Relaxed surfaces of HfZn2 (Fd-3m)

Miller indices refer to the conventional cell with roughly a = 7.3 Å. A slab's termination, or an adsorbate's site, needn't be the most stable one. Unless it was free, the lattice is the bulk crystal's, which may come from another functional.

A (110) slab (8 Hf and 16 Zn atoms, net moment 6.9 μB), relaxed in RPBE with the first 12 atoms held:
24
Lattice="5.2499 0 0 0 7.4245 0 0 0 24.1874" pbc="T T F"
Zn 0 3.712 6.256
Zn 2.625 3.712 6.256
Hf 1.312 0.981 6.424
Hf 3.937 6.444 6.424
Zn 3.937 1.793 7.41
Zn 1.312 5.632 7.41
Zn 0 0 8.875
Zn 2.625 0 8.875
Hf 1.312 2.784 8.875
Hf 3.937 4.64 8.875
Zn 3.937 1.856 10.187
Zn 1.312 5.568 10.187
Hf 1.312 0.929 11.514
Zn 0 3.712 11.5
Zn 2.625 3.712 11.5
Hf 3.937 6.495 11.514
Zn 3.937 1.798 12.796
Zn 1.312 5.627 12.796
Hf 1.312 2.781 14.056
Hf 3.937 4.644 14.056
Zn 0 0 14.265
Zn 2.625 0 14.265
Zn 3.937 2.198 15.435
Zn 1.312 5.227 15.435

A (110) slab (8 Hf and 16 Zn atoms, net moment 6.8 μB), relaxed in RPBE with the first 12 atoms held:
24
Lattice="5.2499 0 0 0 7.4245 0 0 0 24.1874" pbc="T T F"
Zn 3.937 2.193 6.241
Zn 1.312 5.232 6.241
Zn 0 0 7.456
Zn 2.625 0 7.456
Hf 1.312 2.779 7.623
Hf 3.937 4.645 7.623
Zn 3.937 1.856 8.875
Zn 1.312 5.568 8.875
Hf 1.312 0.928 10.187
Zn 0 3.712 10.187
Zn 2.625 3.712 10.187
Hf 3.937 6.496 10.187
Zn 3.937 1.886 11.533
Zn 1.312 5.539 11.533
Zn 0 0 12.771
Zn 2.625 0 12.771
Hf 1.312 2.74 12.808
Hf 3.937 4.685 12.808
Zn 3.937 1.779 14.28
Zn 1.312 5.646 14.28
Hf 1.312 0.98 15.254
Hf 3.937 6.445 15.254
Zn 0 3.712 15.401
Zn 2.625 3.712 15.401

A (110) slab with Cl added as an adsorbate (1 Cl, 16 Hf and 32 Zn atoms, net moment 12.1 μB), relaxed in RPBE with the first 24 atoms held:
49
Lattice="5.2499 7.4245 0 -5.2499 7.4245 0 0 0 24.1874" pbc="T T F"
Zn -1.312 2.193 6.241
Zn 1.312 5.232 6.241
Zn -1.312 9.617 6.241
Zn 1.312 12.656 6.241
Zn 0 0 7.456
Zn -2.625 7.425 7.456
Zn 0 7.425 7.456
Zn 2.625 7.425 7.456
Hf 1.312 2.779 7.623
Hf -1.312 4.645 7.623
Hf 1.312 10.204 7.623
Hf -1.312 12.07 7.623
Zn -1.312 1.856 8.875
Zn -3.937 5.568 8.875
Zn 1.312 5.568 8.875
Zn -1.312 9.281 8.875
Zn -2.625 3.712 10.187
Zn 0 3.712 10.187
Zn 2.625 3.712 10.187
Hf -1.312 6.496 10.187
Hf 3.937 6.496 10.187
Hf -3.937 8.353 10.187
Hf 1.312 8.353 10.187
Zn 0 11.137 10.187
Zn -1.309 1.885 11.532
Zn 1.309 5.54 11.532
Zn -1.317 9.301 11.531
Zn 1.317 12.973 11.531
Zn 0.012 0.021 12.782
Hf 1.314 2.745 12.792
Hf -1.314 4.679 12.792
Zn -2.625 7.425 12.817
Zn -0.012 7.404 12.782
Zn 2.625 7.425 12.769
Hf 1.312 10.162 12.781
Hf -1.312 12.112 12.781
Zn -3.941 5.63 14.236
Zn -1.309 9.219 14.236
Zn 1.291 5.651 14.281
Zn 3.959 9.198 14.281
Hf 3.914 6.426 15.231
Hf 1.336 8.423 15.231
Zn -2.621 3.713 15.356
Zn 0 3.712 15.356
Zn 2.621 3.711 15.356
Hf -1.311 6.483 15.367
Hf -3.938 8.366 15.367
Zn 0 11.137 15.385
Cl -2.625 7.425 17.371

A (110) slab with OH added as an adsorbate (1 H, 16 Hf, 1 O and 32 Zn atoms, net moment 12.1 μB), relaxed in RPBE with the first 24 atoms held:
50
Lattice="5.2499 7.4245 0 -5.2499 7.4245 0 0 0 24.1874" pbc="T T F"
Zn -1.312 2.193 6.241
Zn 1.312 5.232 6.241
Zn -1.312 9.617 6.241
Zn 1.312 12.656 6.241
Zn 0 0 7.456
Zn -2.625 7.425 7.456
Zn 0 7.425 7.456
Zn 2.625 7.425 7.456
Hf 1.312 2.779 7.623
Hf -1.312 4.645 7.623
Hf 1.312 10.204 7.623
Hf -1.312 12.07 7.623
Zn -1.312 1.856 8.875
Zn -3.937 5.568 8.875
Zn 1.312 5.568 8.875
Zn -1.312 9.281 8.875
Zn -2.625 3.712 10.187
Zn 0 3.712 10.187
Zn 2.625 3.712 10.187
Hf -1.312 6.496 10.187
Hf 3.937 6.496 10.187
Hf -3.937 8.353 10.187
Hf 1.312 8.353 10.187
Zn 0 11.137 10.187
Zn -1.31 1.883 11.531
Zn 1.309 5.542 11.529
Zn -1.32 9.296 11.53
Zn 1.318 12.979 11.516
Zn 0.011 0.025 12.781
Hf 1.314 2.755 12.798
Hf -1.321 4.666 12.8
Zn -2.626 7.424 12.826
Zn -0.01 7.403 12.78
Zn 2.625 7.426 12.774
Hf 1.31 10.161 12.782
Hf -1.312 12.108 12.778
Zn -1.297 9.226 14.237
Zn 1.292 13.021 14.194
Zn 1.303 5.645 14.275
Zn 3.954 9.205 14.282
Hf 3.916 6.426 15.228
Hf 1.333 8.428 15.24
Zn -2.626 3.724 15.382
Zn -0.002 3.721 15.369
Hf -1.31 6.494 15.36
Hf -3.919 8.345 15.363
Zn -2.627 11.125 15.365
Zn 0 11.142 15.423
O -2.67 7.336 16.825
H -3.132 6.66 17.356
